Relaxed crystal structures

BN (P63mc), relaxed in HSE06:
{"group": "P6_3mc", "cell": {"a": 2.535, "c": 4.191}, "sites": [["B", "2b", "1/3", "2/3", 0], ["N", "2b", "1/3", "2/3", 0.3747]]}

BN (P63mc), relaxed in HSEsol:
{"group": "P6_3mc", "cell": {"a": 2.527, "c": 4.177}, "sites": [["B", "2b", "1/3", "2/3", 0], ["N", "2b", "1/3", "2/3", 0.3746]]}

BN (P63mc), relaxed in HSE06:
{"group": "P6_3mc", "cell": {"a": 2.539, "c": 8.342}, "sites": [["B", "2a", 0, 0, 0], ["B", "2b", "1/3", "2/3", 0.2493], ["N", "2a", 0, 0, 0.1867], ["N", "2b", "1/3", "2/3", 0.4376]]}

BeSiN2 (Pca21), relaxed in HSE06:
{"group": "Pca2_1", "cell": {"a": 4.959, "b": 5.722, "c": 9.329}, "sites": [["Si", "4a", 0.2499, 0.1248, 0], ["Be", "4a", 0.2494, 0.6249, 0.0001], ["Be", "4a", 0.5834, 0.1249, 0.2506], ["Si", "4a", 0.5804, 0.6252, 0.2504], ["N", "4a", 0.247, 0.1276, 0.187], ["N", "4a", 0.2498, 0.6222, 0.1893], ["N", "4a", 0.5812, 0.1224, 0.4398], ["N", "4a", 0.5863, 0.6276, 0.4371]]}

BeSiN2 (I-42d), relaxed in HSE06:
{"group": "I-42d", "cell": {"a": 4.04, "c": 8.106}, "sites": [["Be", "4a", 0, 0, 0], ["Si", "4b", 0, 0, 0.5], ["N", "8d", 0.2552, 0.25, 0.125]]}

BN (R3m), relaxed in HSE06:
{"group": "R3m", "cell": {"a": 2.538, "c": 18.801}, "sites": [["B", "3a", 0, 0, 0], ["B", "3a", 0, 0, 0.2221], ["B", "3a", 0, 0, 0.7773], ["N", "3a", 0, 0, 0.0828], ["N", "3a", 0, 0, 0.3056], ["N", "3a", 0, 0, 0.8608]]}

BN (R3m), relaxed in HSE06:
{"group": "R3m", "cell": {"a": 2.538, "c": 43.827}, "sites": [["B", "3a", 0, 0, 0], ["B", "3a", 0, 0, 0.1904], ["B", "3a", 0, 0, 0.2859], ["B", "3a", 0, 0, 0.381], ["B", "3a", 0, 0, 0.4762], ["B", "3a", 0, 0, 0.5715], ["B", "3a", 0, 0, 0.7618], ["N", "3a", 0, 0, 0.0358], ["N", "3a", 0, 0, 0.2262], ["N", "3a", 0, 0, 0.3214], ["N", "3a", 0, 0, 0.4166], ["N", "3a", 0, 0, 0.5118], ["N", "3a", 0, 0, 0.6073], ["N", "3a", 0, 0, 0.7977]]}

BN (P63mc), relaxed in HSE06:
{"group": "P6_3mc", "cell": {"a": 2.538, "c": 20.875}, "sites": [["B", "2b", "1/3", "2/3", 0], ["B", "2a", 0, 0, 0.1998], ["B", "2b", "1/3", "2/3", 0.3996], ["B", "2b", "1/3", "2/3", 0.6001], ["B", "2b", "1/3", "2/3", 0.8], ["N", "2b", "1/3", "2/3", 0.0752], ["N", "2a", 0, 0, 0.275], ["N", "2b", "1/3", "2/3", 0.4748], ["N", "2b", "1/3", "2/3", 0.6747], ["N", "2b", "1/3", "2/3", 0.8746]]}

BN (P63/mmc), relaxed in HSE06:
{"group": "P6_3/mmc", "cell": {"a": 2.495, "c": 8.06}, "sites": [["B", "2c", "1/3", "2/3", 0.25], ["N", "2d", "1/3", "2/3", 0.75]]}
